Relaxed crystal structures

Mg5Se4S (Cmc21), relaxed in HSE06:
{"group": "Cmc2_1", "cell": {"a": 4.186, "b": 36.276, "c": 6.736}, "sites": [["Mg", "4a", 0, 0.0652, 0.0237], ["Mg", "4a", 0, 0.2676, 0.005], ["Mg", "4a", 0, 0.4647, 0.0033], ["Mg", "4a", 0, 0.6658, 0.0048], ["Mg", "4a", 0, 0.87, 0.0038], ["S", "4a", 0, 0.0656, 0.3899], ["Se", "4a", 0, 0.2668, 0.3866], ["Se", "4a", 0, 0.4675, 0.3887], ["Se", "4a", 0, 0.6649, 0.3869], ["Se", "4a", 0, 0.8686, 0.3867]]}

Mg5Se4S (Immm), relaxed in HSEsol:
{"group": "Immm", "cell": {"a": 3.803, "b": 5.383, "c": 19.026}, "sites": [["Mg", "2a", 0, 0, 0], ["Mg", "4i", 0, 0, 0.2017], ["Mg", "4i", 0, 0, 0.4056], ["Se", "4j", 0.5, 0, 0.0992], ["Se", "4j", 0.5, 0, 0.3022], ["S", "2d", 0.5, 0, 0.5]]}

Mg5Se4S (Cmc21), relaxed in HSEsol:
{"group": "Cmc2_1", "cell": {"a": 4.166, "b": 36.091, "c": 6.681}, "sites": [["Mg", "4a", 0, 0.0652, 0.0237], ["Mg", "4a", 0, 0.2677, 0.0048], ["Mg", "4a", 0, 0.4647, 0.004], ["Mg", "4a", 0, 0.6658, 0.0047], ["Mg", "4a", 0, 0.87, 0.0039], ["S", "4a", 0, 0.0656, 0.3909], ["Se", "4a", 0, 0.2669, 0.3872], ["Se", "4a", 0, 0.4676, 0.3897], ["Se", "4a", 0, 0.6648, 0.3876], ["Se", "4a", 0, 0.8687, 0.3874]]}

Mg4TeSe2S (P-4m2), relaxed in HSE06:
{"group": "P-4m2", "cell": {"a": 4.268, "c": 11.865}, "sites": [["Mg", "2g", 0, 0.5, 0.1462], ["Mg", "2g", 0, 0.5, 0.6078], ["Te", "1a", 0, 0, 0], ["Se", "2f", 0.5, 0.5, 0.2698], ["S", "1d", 0, 0, 0.5]]}

Mg4TeSe2S (Pmn21), relaxed in HSE06:
{"group": "Pmn2_1", "cell": {"a": 8.53, "b": 7.397, "c": 6.855}, "sites": [["Mg", "2a", 0, 0.8511, 0.4], ["Mg", "2a", 0, 0.1921, 0.8498], ["Mg", "4b", 0.2314, 0.3364, 0.3665], ["Te", "2a", 0, 0.8412, -0.0083], ["Se", "4b", 0.2522, 0.3349, -0.0097], ["S", "2a", 0, 0.1753, 0.491]]}

Cu2MgGeSe4 (I-42m), relaxed in HSE06:
{"group": "I-42m", "cell": {"a": 5.739, "c": 11.115}, "sites": [["Cu", "4d", 0, 0.5, 0.25], ["Mg", "2a", 0, 0, 0], ["Ge", "2b", 0, 0, 0.5], ["Se", "8i", 0.2339, 0.2339, 0.3702]]}
